Relaxed structures from a DFT study of interstitial H near the interface of Si3N4 on Si(001)

They can include metastable forms and reference structures, such as a clean host or a free molecule. Learned potentials proposed many of the starting structures, and made any amorphous part.

A periodic cell (H19N72Si163, charge +1), relaxed in HSE06:
254
Lattice="11.5491 0 0 0 11.5491 0 0.5542 0.4135 28.1478" pbc="T T T"
N 6.871 3.535 0.031
Si 6.556 8.947 0.018
N 11.418 5.011 0.11
N 6.552 10.633 0.118
H 0.084 5.992 0.236
N 4.043 3.947 0.464
N 4.155 0.225 0.57
Si 9.71 0.458 0.788
Si 9.926 4.556 0.971
Si 9.714 8.478 0.955
Si 2.491 3.462 1.135
Si 5.644 3.806 1.203
Si 2.55 11.522 1.229
Si 2.82 7.725 1.337
Si 5.643 11.411 1.401
Si 5.212 7.838 1.544
Si 9.964 2.371 2.205
Si 2.129 5.66 2.335
Si 9.773 6.396 2.361
Si 5.888 5.813 2.497
Si 9.63 10.212 2.475
Si 5.99 1.921 2.559
Si 2.17 9.643 2.575
Si 2.271 1.809 2.698
Si 5.715 9.681 2.925
Si 8.031 2.174 3.706
Si 0.186 6.058 3.686
Si 0.201 2.159 3.773
Si 7.876 6.059 3.757
Si 0.1 9.89 3.753
Si 3.97 5.776 3.874
Si 7.825 9.857 3.944
Si 4.152 1.941 4.044
Si 3.841 9.743 4.218
Si 0.181 4.117 5.099
Si 7.925 4.089 5.102
Si 0.168 7.932 5.121
Si 0.162 0.234 5.175
Si 7.877 0.288 5.203
Si 7.847 7.893 5.228
Si 4.052 3.936 5.29
Si 3.957 7.702 5.303
Si 4.016 0.135 5.482
Si 2.066 4.04 6.546
Si 9.823 4.072 6.5
Si 9.811 7.86 6.528
Si 9.795 0.221 6.566
Si 6.022 4.035 6.552
Si 2.021 7.84 6.588
Si 5.931 7.84 6.594
Si 2.016 0.235 6.662
Si 6.015 0.192 6.686
Si 9.801 2.174 7.91
Si 2.076 5.938 7.948
Si 9.789 5.961 7.925
Si 2.137 9.775 7.918
Si 9.739 9.794 7.887
Si 2.045 2.174 7.981
Si 5.978 2.155 7.976
Si 5.968 5.932 7.952
Si 5.975 9.754 7.97
Si 11.718 10.065 9.113
Si 4.011 2.162 9.292
Si 7.905 2.159 9.316
Si 11.684 2.218 9.33
Si 7.879 5.943 9.315
Si 11.71 5.906 9.29
Si 4.017 5.951 9.287
Si 4.034 9.778 9.322
Si 7.878 9.745 9.354
H 11.645 8.982 10.306
Si 4.023 0.195 10.594
Si 7.885 0.194 10.602
Si 11.716 0.282 10.64
Si 4.002 4.07 10.687
Si 7.876 4.066 10.723
Si 4.023 7.835 10.7
Si 7.866 7.809 10.74
Si 11.715 4.084 10.768
Si 11.73 7.519 10.966
Si 5.949 0.223 11.929
Si 2.115 0.2 11.956
Si 9.789 11.663 11.962
Si 2.121 4.072 12.109
Si 5.914 4.083 12.053
Si 9.787 4.065 12.105
Si 5.918 7.824 12.115
Si 9.735 7.737 12.185
Si 2.181 7.793 12.194
Si 9.808 2.046 13.273
Si 5.881 2.123 13.321
Si 2.063 9.854 13.34
Si 5.977 9.869 13.281
Si 2.147 2.092 13.363
Si 9.803 9.755 13.364
Si 5.88 5.904 13.576
Si 2.159 5.89 13.653
Si 9.782 5.873 13.652
Si 7.853 2.013 14.533
Si 11.727 2.016 14.599
Si 4.046 10.017 14.576
Si 7.861 9.734 14.684
Si 11.706 9.771 14.729
Si 4.027 2.187 14.8
Si 7.792 5.827 14.959
Si 11.763 5.912 15.014
Si 4.041 5.905 15.153
Si 7.852 11.716 15.93
Si 4.119 8.215 15.979
Si 11.642 11.722 16.028
Si 4.015 0.272 16.134
Si 7.862 3.72 16.094
Si 11.72 3.775 16.11
Si 7.774 7.866 16.158
Si 11.84 7.974 16.26
Si 4.001 3.789 16.593
H 9.621 9.803 17.115
Si 9.686 0.672 17.289
Si 9.798 3.14 17.293
Si 9.744 8.314 17.315
Si 2.359 8.68 17.405
Si 6.033 11.695 17.398
Si 1.992 11.783 17.407
Si 5.905 8.528 17.471
Si 6.173 3.196 17.661
Si 1.812 3.298 17.744
N 6.084 10.127 18.178
N 2.109 10.243 18.258
N 6.283 1.54 18.464
N 1.631 1.634 18.481
N 2.768 7.428 18.544
N 5.645 7.368 18.732
H 6.374 6.665 18.805
N 9.81 3.987 18.872
N 6.654 4.324 18.944
N 1.341 4.517 18.942
H 11.588 7.187 18.887
H 6.809 10.089 18.903
N 4.021 5.091 19.429
Si 4.174 6.825 19.41
N 11.14 9.882 19.435
Si 9.939 11.146 19.405
Si 1.357 7.329 19.539
Si 9.83 8.712 19.623
Si 8.231 4.061 19.674
Si 11.336 4.239 19.76
Si 1.251 10.146 19.794
Si 0.792 1.361 20.052
N 8.764 10.072 20.125
N 10.682 0.865 20.217
Si 6.423 1.689 20.226
Si 5.373 4.296 20.19
Si 2.476 4.89 20.264
H 10.064 1.639 20.427
N 1.639 8.726 20.545
N 7.831 2.621 20.617
N 5.111 2.701 20.703
N 0.513 2.92 20.657
N 1.747 6.327 20.815
N 1.603 11.531 20.805
H 4.01 10.248 20.884
N 9.305 7.76 20.988
N 8.401 5.047 21.083
H 6.133 8.656 21.063
N 4.157 7.165 21.179
N 10.955 5.059 21.266
N 6.001 0.566 21.511
Si 2.581 7.718 21.53
H 6.531 5.782 21.598
Si 8.36 9.216 21.603
N 5.787 5.102 21.659
Si 9.604 6.148 21.684
N 6.636 9.23 21.735
N 3.101 4.372 21.808
N 4.001 10.402 21.891
Si 11.255 3.483 22.043
Si 8.312 3.589 21.994
Si 4.891 1.793 22.16
Si 4.29 5.698 22.207
Si 2.663 11.475 22.231
Si 5.712 10.578 22.296
N 3.177 1.576 22.361
N 9.792 2.768 22.375
H 11.604 8.746 22.485
Si 2.512 3.107 22.832
H 11.024 11.578 22.806
N 11.314 7.956 23.046
N 2.415 8.079 23.114
N 0.83 3.046 23.214
N 8.979 9.541 23.229
N 9.288 6.419 23.415
N 8.01 3.807 23.703
N 5.446 2.029 23.817
Si 9.824 8.083 23.824
N 2.097 10.843 23.8
N 10.893 11.533 23.814
N 8.23 0.945 23.865
Si 9.117 2.412 23.901
N 4.226 5.943 23.911
Si 1.112 7.426 23.936
N 6.064 10.82 24.004
N 1.371 5.787 24.099
Si 9.234 11.081 24.18
H 4.428 7.927 24.252
Si 2.667 9.254 24.31
Si 6.594 0.879 24.444
N 3.086 3.522 24.374
H 0.613 5.272 24.535
Si 8.399 5.325 24.475
Si 2.837 5.197 24.745
N 4.299 8.832 24.693
Si 11.997 2.749 24.838
Si 0.803 11.546 24.769
N 7.047 6.29 24.89
Si 5.497 5.636 25.015
N 10.29 2.523 25.067
Si 4.47 2.789 25.067
N 1.405 8.442 25.319
Si 5.562 9.771 25.286
N 1.3 1.487 25.532
N 10.101 8.402 25.547
N 5.235 4.137 25.788
N 11.955 4.086 25.904
N 8.809 10.835 25.855
N 9.123 4.892 26.009
N 11.893 10.72 26.142
N 6.579 1.004 26.187
Si 10.314 3.729 26.248
Si 11.662 9.046 26.25
N 3.931 1.723 26.312
N 6.986 8.836 26.282
Si 8.823 9.224 26.348
Si 6.772 7.069 26.44
N 2.819 5.335 26.487
N 4.763 10.571 26.531
N 5.196 6.515 26.562
Si 2.314 1.715 26.936
Si 5.043 0.627 26.997
H 4.031 10.038 26.979
Si 8.002 11.934 27.029
Si 4.444 5.06 27.064
Si 1.426 4.569 27.16
H 10.255 3.254 27.632
Si 8.587 5.088 27.673
N 7.788 6.584 27.695
Si 11.997 11.079 27.817
N 9.028 1.324 27.903
N 2.072 3.179 27.938
N 11.599 9.258 28.018
N 2.034 11.887 27.997
H 7.761 2.981 28.119
H 8.386 7.317 28.063
H 2.989 8.326 28.058
N 8.84 8.998 28.057

A periodic cell (H19N72Si163, net moment 1 μB), relaxed in HSE06:
254
Lattice="11.5491 0 0 0 11.5491 0 0.5542 0.4135 28.1478" pbc="T T T"
N 6.867 3.549 0.02
Si 6.556 8.954 0.025
N 11.414 5.022 0.103
N 6.549 10.642 0.116
H 0.096 5.996 0.249
N 4.042 3.96 0.461
N 4.155 0.232 0.57
Si 9.709 0.465 0.795
Si 9.927 4.565 0.975
Si 9.714 8.485 0.96
Si 2.49 3.476 1.139
Si 5.644 3.82 1.2
Si 2.549 11.533 1.234
Si 2.819 7.738 1.343
Si 5.643 11.422 1.404
Si 5.212 7.846 1.547
Si 9.966 2.382 2.208
Si 2.13 5.673 2.343
Si 9.774 6.404 2.366
Si 5.889 5.822 2.502
Si 9.631 10.219 2.478
Si 5.992 1.939 2.551
Si 2.171 9.656 2.581
Si 2.272 1.823 2.699
Si 5.716 9.691 2.926
Si 8.026 2.194 3.7
Si 0.187 6.07 3.696
Si 0.202 2.17 3.778
Si 7.876 6.071 3.765
Si 0.101 9.903 3.762
Si 3.971 5.79 3.881
Si 7.823 9.871 3.947
Si 4.16 1.962 4.035
Si 3.844 9.758 4.222
Si 0.183 4.128 5.109
Si 7.929 4.101 5.11
Si 0.169 7.944 5.133
Si 0.162 0.248 5.182
Si 7.872 0.311 5.193
Si 7.85 7.906 5.235
Si 4.052 3.949 5.297
Si 3.954 7.717 5.311
Si 4.023 0.16 5.469
Si 9.826 4.085 6.516
Si 9.809 7.878 6.541
Si 9.781 0.235 6.556
Si 6.023 4.046 6.559
Si 2.067 4.053 6.56
Si 2.022 7.86 6.603
Si 5.931 7.851 6.6
Si 6.015 0.203 6.683
Si 2.032 0.251 6.651
Si 9.807 2.176 7.914
Si 9.805 5.977 7.939
Si 2.122 9.813 7.908
Si 9.742 9.829 7.872
Si 2.04 2.176 7.986
Si 5.978 2.162 7.98
Si 5.971 5.943 7.961
Si 2.067 5.954 7.961
Si 5.97 9.767 7.975
Si 11.703 10.069 9.098
Si 4.009 2.166 9.295
Si 7.908 2.163 9.318
Si 11.684 2.194 9.346
Si 11.715 5.894 9.322
Si 4.015 5.959 9.294
Si 7.886 5.952 9.32
Si 7.884 9.748 9.344
Si 4.019 9.781 9.315
H 11.677 8.861 10.154
Si 4.02 0.194 10.594
Si 7.889 0.192 10.602
Si 11.716 0.257 10.626
Si 4 4.073 10.692
Si 7.88 4.07 10.726
Si 4.02 7.843 10.708
Si 7.878 7.819 10.746
Si 11.714 4.069 10.757
Si 11.746 7.441 11.042
Si 5.951 0.221 11.927
Si 2.108 0.193 11.953
Si 9.797 11.66 11.961
Si 2.113 4.076 12.107
Si 5.915 4.085 12.055
Si 9.794 4.07 12.105
Si 5.925 7.823 12.114
Si 9.749 7.728 12.19
Si 2.183 7.778 12.207
Si 9.807 2.047 13.267
Si 5.883 2.122 13.32
Si 2.073 9.848 13.338
Si 5.98 9.867 13.284
Si 2.149 2.09 13.355
Si 9.802 9.75 13.359
Si 5.883 5.903 13.582
Si 2.169 5.891 13.655
Si 9.777 5.877 13.652
Si 7.856 2.009 14.534
Si 11.729 2.017 14.595
Si 4.05 10.013 14.581
Si 7.866 9.73 14.686
Si 11.71 9.77 14.723
Si 4.027 2.183 14.799
Si 7.794 5.818 14.967
Si 11.765 5.913 15.006
Si 4.043 5.893 15.161
Si 7.853 11.712 15.933
Si 4.125 8.208 15.981
Si 11.647 11.72 16.023
Si 4.019 0.272 16.136
Si 7.858 3.714 16.098
Si 11.721 3.778 16.107
Si 7.774 7.86 16.16
Si 11.844 7.972 16.257
Si 4.008 3.784 16.594
H 9.62 9.802 17.127
Si 9.691 0.671 17.285
Si 9.8 3.139 17.29
Si 9.747 8.312 17.311
Si 2.361 8.68 17.401
Si 6.035 11.691 17.401
Si 1.994 11.783 17.404
Si 5.909 8.526 17.473
Si 6.173 3.188 17.661
Si 1.814 3.298 17.74
N 6.083 10.124 18.187
N 2.113 10.244 18.261
N 6.287 1.533 18.474
N 1.631 1.634 18.484
N 2.773 7.432 18.551
N 5.654 7.37 18.744
H 6.372 6.655 18.797
N 9.812 3.985 18.875
N 6.655 4.321 18.947
N 1.344 4.517 18.943
H 11.59 7.191 18.89
H 6.817 10.086 18.902
N 4.024 5.095 19.435
Si 4.179 6.829 19.411
N 11.143 9.884 19.44
Si 9.943 11.149 19.399
Si 1.36 7.333 19.539
Si 9.833 8.713 19.619
Si 8.233 4.06 19.673
Si 11.337 4.24 19.758
Si 1.254 10.147 19.793
Si 0.792 1.362 20.049
N 8.766 10.074 20.123
N 10.683 0.863 20.223
Si 6.425 1.69 20.227
Si 5.376 4.298 20.19
Si 2.477 4.894 20.263
H 10.065 1.641 20.42
N 7.832 2.623 20.622
N 1.641 8.729 20.55
N 5.112 2.704 20.706
N 0.512 2.92 20.658
N 1.749 6.33 20.817
N 1.605 11.533 20.807
H 4.01 10.246 20.887
N 9.308 7.764 20.99
H 6.141 8.671 21.05
N 8.402 5.05 21.082
N 4.158 7.168 21.184
N 10.956 5.062 21.265
N 6.002 0.57 21.516
Si 2.582 7.719 21.531
H 6.53 5.786 21.598
Si 8.364 9.221 21.6
N 5.788 5.103 21.661
Si 9.604 6.152 21.683
N 6.639 9.235 21.735
N 3.1 4.375 21.809
N 4.003 10.406 21.894
Si 11.256 3.486 22.042
Si 8.313 3.594 21.994
Si 4.893 1.797 22.162
Si 4.291 5.701 22.206
Si 2.663 11.478 22.23
Si 5.714 10.582 22.297
N 3.179 1.579 22.364
N 9.793 2.774 22.378
H 11.605 8.746 22.477
Si 2.512 3.111 22.833
H 11.025 11.585 22.806
N 11.315 7.963 23.049
N 2.417 8.083 23.116
N 0.83 3.051 23.215
N 8.98 9.547 23.228
N 9.289 6.425 23.414
N 8.01 3.813 23.704
N 5.447 2.035 23.819
Si 9.825 8.09 23.824
N 2.098 10.848 23.801
N 10.894 11.539 23.814
N 8.23 0.951 23.865
Si 9.118 2.418 23.902
N 4.226 5.947 23.91
Si 1.112 7.433 23.938
N 6.065 10.825 24.006
N 1.37 5.792 24.099
H 4.43 7.934 24.249
Si 9.235 11.086 24.181
Si 2.668 9.259 24.311
Si 6.595 0.884 24.445
N 3.086 3.527 24.374
H 0.613 5.277 24.536
Si 8.4 5.331 24.475
Si 2.838 5.202 24.743
N 4.301 8.838 24.693
Si 11.997 2.755 24.838
Si 0.804 11.552 24.77
N 7.048 6.296 24.888
Si 5.497 5.643 25.015
N 10.291 2.528 25.068
Si 4.47 2.795 25.069
N 1.405 8.448 25.321
Si 5.564 9.776 25.288
N 1.301 1.494 25.532
N 10.101 8.409 25.547
N 5.234 4.144 25.787
N 11.956 4.092 25.903
N 8.809 10.841 25.854
N 9.127 4.9 26.007
N 11.894 10.727 26.143
N 6.58 1.011 26.187
Si 10.315 3.736 26.248
N 3.931 1.729 26.312
N 6.986 8.843 26.279
Si 11.662 9.053 26.253
Si 8.822 9.231 26.35
Si 6.773 7.077 26.439
N 2.818 5.344 26.484
N 4.76 10.578 26.528
N 5.196 6.523 26.559
Si 2.314 1.722 26.939
Si 5.044 0.633 26.999
H 4.037 10.043 26.985
Si 8.002 11.941 27.03
Si 4.443 5.07 27.064
Si 1.426 4.578 27.159
H 10.256 3.26 27.632
Si 8.59 5.097 27.673
N 7.793 6.594 27.688
Si 11.996 11.088 27.82
N 9.031 1.329 27.902
N 2.074 3.189 27.935
N 11.598 9.266 28.019
N 2.035 11.895 27.997
H 7.754 2.995 28.112
H 8.385 7.328 28.064
H 2.989 8.337 28.062
N 8.84 9.007 28.058

A periodic cell (H19N72Si163, charge -1), relaxed in HSE06:
254
Lattice="11.5491 0 0 0 11.5491 0 0.5542 0.4135 28.1478" pbc="T T T"
N 6.865 3.531 0.032
Si 6.557 8.943 0.036
N 11.407 5.008 0.101
N 6.544 10.63 0.115
H 0.106 5.972 0.278
N 4.043 3.939 0.461
N 4.153 0.218 0.568
Si 9.706 0.449 0.806
Si 9.924 4.548 0.983
Si 9.715 8.47 0.965
Si 2.489 3.464 1.144
Si 5.641 3.8 1.214
Si 2.546 11.52 1.237
Si 2.817 7.727 1.347
Si 5.638 11.408 1.41
Si 5.209 7.831 1.555
Si 9.96 2.362 2.223
Si 2.13 5.66 2.347
Si 9.772 6.387 2.373
Si 5.883 5.804 2.51
Si 9.631 10.201 2.486
Si 5.979 1.916 2.576
Si 2.168 9.644 2.587
Si 2.268 1.809 2.703
Si 5.711 9.678 2.933
Si 8.023 2.164 3.722
Si 0.189 6.055 3.701
Si 0.201 2.148 3.788
Si 7.869 6.049 3.768
Si 0.101 9.885 3.774
Si 3.966 5.777 3.891
Si 7.821 9.851 3.955
Si 4.14 1.922 4.064
Si 3.839 9.738 4.233
Si 0.182 4.109 5.112
Si 7.93 4.08 5.119
Si 0.178 7.923 5.143
Si 0.171 0.229 5.198
Si 7.876 0.279 5.221
Si 7.839 7.882 5.236
Si 4.049 3.928 5.297
Si 3.931 7.702 5.332
Si 3.983 0.121 5.515
Si 9.829 4.06 6.523
Si 9.804 7.853 6.524
Si 9.799 0.187 6.574
Si 2.068 4.033 6.56
Si 6.019 4.034 6.562
Si 5.918 7.849 6.603
Si 2.013 7.885 6.645
Si 1.995 0.166 6.725
Si 6 0.179 6.691
Si 9.815 2.146 7.918
Si 2.056 5.938 7.949
Si 9.817 5.958 7.938
Si 9.764 9.77 7.884
Si 5.978 2.147 7.979
Si 2.041 2.151 7.976
Si 5.968 5.936 7.958
Si 5.95 9.756 7.996
Si 1.918 9.762 8.078
Si 4.007 2.152 9.294
Si 7.909 2.151 9.318
Si 11.699 2.167 9.348
Si 11.725 5.923 9.337
Si 4.007 5.961 9.285
Si 7.888 5.952 9.314
Si 7.892 9.739 9.33
Si 3.964 9.774 9.28
Si 11.432 9.742 9.543
H 10.04 9.754 10.514
Si 4.029 0.175 10.587
Si 7.907 0.18 10.595
Si 11.747 0.23 10.648
Si 4 4.072 10.678
Si 7.887 4.068 10.714
Si 11.711 4.064 10.743
Si 7.891 7.827 10.734
Si 4.026 7.857 10.692
Si 0.213 7.764 10.78
Si 5.963 0.223 11.91
Si 9.816 11.658 11.947
Si 2.13 0.219 11.96
Si 5.918 4.084 12.041
Si 2.112 4.081 12.095
Si 9.797 4.071 12.102
Si 2.148 7.815 12.13
Si 5.933 7.827 12.089
Si 9.813 7.781 12.104
Si 9.8 2.047 13.258
Si 5.887 2.123 13.309
Si 9.808 9.757 13.343
Si 2.079 9.855 13.322
Si 5.989 9.87 13.27
Si 2.154 2.108 13.36
Si 2.152 5.926 13.611
Si 5.889 5.914 13.558
Si 9.799 5.923 13.597
Si 7.858 2.028 14.529
Si 11.724 2.027 14.586
Si 4.054 10.02 14.563
Si 7.877 9.741 14.673
Si 11.713 9.779 14.71
Si 4.034 2.194 14.792
Si 7.815 5.842 14.926
Si 11.764 5.922 14.986
Si 4.036 5.916 15.119
Si 7.854 11.724 15.92
Si 4.125 8.219 15.969
Si 11.652 11.728 16.012
Si 4.021 0.277 16.123
Si 7.866 3.74 16.084
Si 11.725 3.788 16.097
Si 7.776 7.871 16.145
Si 11.847 7.979 16.242
Si 4.007 3.801 16.573
H 9.624 9.807 17.135
Si 9.694 0.679 17.274
Si 9.802 3.15 17.28
Si 9.749 8.315 17.301
Si 2.361 8.681 17.392
Si 6.036 11.702 17.386
Si 1.998 11.788 17.394
Si 5.91 8.532 17.461
Si 6.176 3.212 17.648
Si 1.816 3.306 17.729
N 6.085 10.133 18.176
N 2.117 10.247 18.256
N 6.284 1.549 18.462
N 1.638 1.639 18.479
N 2.777 7.437 18.549
N 5.656 7.381 18.742
H 6.378 6.67 18.799
N 9.815 3.991 18.873
N 6.657 4.332 18.948
N 1.347 4.521 18.943
H 11.592 7.193 18.889
H 6.828 10.095 18.882
N 4.027 5.102 19.438
Si 4.182 6.835 19.408
N 11.147 9.883 19.437
Si 9.947 11.149 19.386
Si 1.364 7.337 19.534
Si 9.838 8.71 19.61
Si 8.236 4.064 19.668
Si 11.34 4.242 19.755
Si 1.258 10.149 19.785
Si 0.797 1.364 20.039
N 8.771 10.073 20.118
N 10.689 0.862 20.216
Si 6.424 1.696 20.215
Si 5.38 4.303 20.189
Si 2.479 4.898 20.259
H 10.07 1.643 20.398
N 1.643 8.732 20.548
N 7.833 2.624 20.616
N 5.115 2.709 20.706
N 0.513 2.92 20.654
N 1.749 6.334 20.814
N 1.609 11.534 20.802
H 4.011 10.247 20.883
N 9.313 7.762 20.988
H 6.153 8.687 21.026
N 8.404 5.049 21.083
N 4.159 7.17 21.185
N 10.959 5.06 21.267
N 6.003 0.571 21.507
Si 2.583 7.721 21.528
H 6.529 5.789 21.603
Si 8.371 9.221 21.594
N 5.789 5.105 21.664
Si 9.607 6.15 21.683
N 6.644 9.236 21.728
N 3.099 4.377 21.808
N 4.005 10.406 21.89
Si 11.257 3.482 22.038
Si 8.315 3.59 21.99
Si 4.896 1.796 22.158
Si 4.29 5.702 22.206
Si 2.664 11.478 22.226
Si 5.718 10.582 22.29
N 3.181 1.578 22.36
N 9.794 2.769 22.374
H 11.604 8.734 22.471
Si 2.513 3.109 22.829
H 11.025 11.577 22.806
N 11.315 7.955 23.049
N 2.415 8.08 23.114
N 0.831 3.047 23.212
N 8.982 9.542 23.226
N 9.288 6.419 23.415
N 8.011 3.806 23.7
N 5.448 2.028 23.817
Si 9.824 8.084 23.824
N 2.098 10.845 23.798
N 10.894 11.531 23.814
N 8.232 0.944 23.865
Si 9.119 2.412 23.899
N 4.225 5.942 23.912
Si 1.113 7.428 23.938
N 6.067 10.819 24.001
N 1.371 5.788 24.104
H 4.429 7.927 24.245
Si 9.235 11.079 24.182
Si 2.669 9.256 24.309
Si 6.596 0.878 24.446
N 3.087 3.522 24.371
H 0.615 5.275 24.545
Si 8.399 5.322 24.477
Si 2.839 5.196 24.747
N 4.302 8.831 24.687
Si 11.999 2.749 24.837
Si 0.804 11.546 24.771
N 7.047 6.286 24.889
Si 5.496 5.634 25.016
N 10.293 2.522 25.063
Si 4.47 2.786 25.068
N 1.405 8.445 25.319
Si 5.566 9.768 25.285
N 1.303 1.488 25.53
N 10.1 8.403 25.546
N 5.234 4.135 25.786
N 11.955 4.085 25.903
N 8.805 10.83 25.853
N 9.121 4.884 26.01
N 11.892 10.722 26.143
N 6.58 1.003 26.187
N 3.931 1.719 26.31
Si 10.314 3.724 26.25
N 6.984 8.832 26.277
Si 11.661 9.048 26.254
Si 6.773 7.067 26.441
Si 8.819 9.221 26.352
N 2.819 5.333 26.486
N 4.757 10.572 26.52
N 5.196 6.511 26.56
Si 2.315 1.712 26.941
Si 5.044 0.624 27.001
H 4.047 10.03 26.989
Si 8.001 11.929 27.034
Si 4.444 5.056 27.069
Si 1.426 4.566 27.163
H 10.256 3.239 27.629
Si 8.587 5.079 27.68
N 7.794 6.58 27.686
Si 11.994 11.08 27.824
N 9.034 1.314 27.901
N 2.074 3.177 27.934
N 11.595 9.257 28.017
N 2.034 11.883 27.994
H 7.756 2.978 28.127
H 8.383 7.312 28.071
H 2.991 8.324 28.065
N 8.839 8.996 28.058
